Relaxed surfaces of Ba5Bi3O (Pnma)

Miller indices refer to the conventional cell with roughly a = 13.7 Å, b = 10.5 Å, c = 9.3 Å. A slab's termination, or an adsorbate's site, needn't be the most stable one. Unless it was free, the lattice is the bulk crystal's, which may come from another functional.

A (010) slab with H added as an adsorbate (20 Ba, 12 Bi, 1 H and 4 O atoms), relaxed in r2SCAN with the first 22 atoms held:
37
Lattice="9.6497 0 0 0 13.831 0 0 0 26.4815" pbc="T T F"
Ba 3.099 0.823 7.173
Ba 1.726 7.739 7.173
Bi 3.849 4.467 7.251
Bi 0.976 11.383 7.251
O 1.739 1.394 9.099
O 3.086 8.309 9.099
Bi 8.699 6.597 9.197
Bi 5.775 13.512 9.197
Ba 9.33 0.035 9.333
Ba 5.144 6.95 9.333
Ba 6.424 3.196 9.442
Ba 8.05 10.111 9.442
Ba 1.313 3.843 9.533
Ba 3.512 10.759 9.533
Ba 2.953 0.869 11.331
Ba 1.872 7.784 11.331
Bi 4.052 4.51 11.771
Bi 0.773 11.425 11.771
Bi 8.877 2.406 12.21
Bi 5.598 9.321 12.21
Ba 7.778 6.047 12.65
Ba 6.697 12.962 12.65
Ba 8.354 10.012 14.448
Ba 6.223 3.028 14.535
Ba 1.568 3.722 14.531
Ba 3.216 10.629 14.53
Ba 4.519 6.839 14.64
Ba 0.277 0.041 14.728
Bi 3.86 0.326 14.792
Bi 0.951 7.222 14.787
O 6.603 5.489 14.922
O 7.896 12.471 14.92
H 8.793 2.516 15.289
Bi 5.799 9.335 16.713
Ba 7.919 6.164 16.837
Ba 6.483 12.929 16.834
Bi 8.716 2.438 17.153

A (010) slab with H added as an adsorbate (20 Ba, 12 Bi, 1 H and 4 O atoms), relaxed in r2SCAN with the first 22 atoms held:
37
Lattice="9.6497 0 0 0 13.831 0 0 0 26.4815" pbc="T T F"
Ba 3.099 0.823 7.173
Ba 1.726 7.739 7.173
Bi 3.849 4.467 7.251
Bi 0.976 11.383 7.251
O 1.739 1.394 9.099
O 3.086 8.309 9.099
Bi 8.699 6.597 9.197
Bi 5.775 13.512 9.197
Ba 9.33 0.035 9.333
Ba 5.144 6.95 9.333
Ba 6.424 3.196 9.442
Ba 8.05 10.111 9.442
Ba 1.313 3.843 9.533
Ba 3.512 10.759 9.533
Ba 2.953 0.869 11.331
Ba 1.872 7.784 11.331
Bi 4.052 4.51 11.771
Bi 0.773 11.425 11.771
Bi 8.877 2.406 12.21
Bi 5.598 9.321 12.21
Ba 7.778 6.047 12.65
Ba 6.697 12.962 12.65
Ba 6.121 3.082 14.449
Ba 1.603 3.724 14.536
Ba 8.284 9.969 14.47
Ba 3.247 10.621 14.5
Ba 0.325 13.766 14.631
Ba 4.542 6.938 14.708
Bi 3.883 0.281 14.8
Bi 0.956 7.246 14.798
O 6.564 5.524 14.912
O 7.891 12.413 14.912
H 6.698 8.372 15.828
Bi 8.679 2.41 16.712
Ba 7.962 6.008 16.841
Ba 6.591 13.064 16.826
Bi 5.787 9.244 17.174

A (010) slab with H added as an adsorbate (20 Ba, 12 Bi, 1 H and 4 O atoms), relaxed in r2SCAN with the first 22 atoms held:
37
Lattice="9.6497 0 0 0 13.831 0 0 0 26.4815" pbc="T T F"
Ba 3.099 0.823 7.173
Ba 1.726 7.739 7.173
Bi 3.849 4.467 7.251
Bi 0.976 11.383 7.251
O 1.739 1.394 9.099
O 3.086 8.309 9.099
Bi 8.699 6.597 9.197
Bi 5.775 13.512 9.197
Ba 9.33 0.035 9.333
Ba 5.144 6.95 9.333
Ba 6.424 3.196 9.442
Ba 8.05 10.111 9.442
Ba 1.313 3.843 9.533
Ba 3.512 10.759 9.533
Ba 2.953 0.869 11.331
Ba 1.872 7.784 11.331
Bi 4.052 4.51 11.771
Bi 0.773 11.425 11.771
Bi 8.877 2.406 12.21
Bi 5.598 9.321 12.21
Ba 7.778 6.047 12.65
Ba 6.697 12.962 12.65
Ba 8.36 10.001 14.428
Ba 6.214 3.035 14.456
Ba 1.562 3.727 14.501
Ba 3.21 10.636 14.528
Ba 4.51 6.831 14.641
Ba 0.251 0.046 14.735
Bi 3.855 0.342 14.821
Bi 0.95 7.216 14.782
O 6.592 5.479 14.921
O 7.896 12.45 14.904
H 0.641 2.125 16.629
Bi 5.805 9.321 16.685
Ba 7.929 6.165 16.82
Ba 6.496 12.884 16.834
Bi 8.559 2.388 17.178

A (010) slab (20 Ba, 12 Bi and 4 O atoms), relaxed in r2SCAN with the first 22 atoms held:
36
Lattice="9.6497 0 0 0 13.831 0 0 0 26.4815" pbc="T T F"
Ba 3.099 0.823 7.173
Ba 1.726 7.739 7.173
Bi 3.849 4.467 7.251
Bi 0.976 11.383 7.251
O 1.739 1.394 9.099
O 3.086 8.309 9.099
Bi 8.699 6.597 9.197
Bi 5.775 13.512 9.197
Ba 9.33 0.035 9.333
Ba 5.144 6.95 9.333
Ba 6.424 3.196 9.442
Ba 8.05 10.111 9.442
Ba 1.313 3.843 9.533
Ba 3.512 10.759 9.533
Ba 2.953 0.869 11.331
Ba 1.872 7.784 11.331
Bi 4.052 4.51 11.771
Bi 0.773 11.425 11.771
Bi 8.877 2.406 12.21
Bi 5.598 9.321 12.21
Ba 7.778 6.047 12.65
Ba 6.697 12.962 12.65
Ba 6.135 3.07 14.45
Ba 1.595 3.71 14.548
Ba 8.344 9.987 14.451
Ba 3.217 10.631 14.542
Ba 4.502 6.872 14.649
Ba 0.317 13.799 14.652
Bi 3.872 0.311 14.779
Bi 0.949 7.225 14.779
O 6.565 5.518 14.881
O 7.91 12.436 14.882
Bi 8.663 2.444 16.729
Bi 5.799 9.364 16.715
Ba 7.92 6.086 16.804
Ba 6.549 13.005 16.803
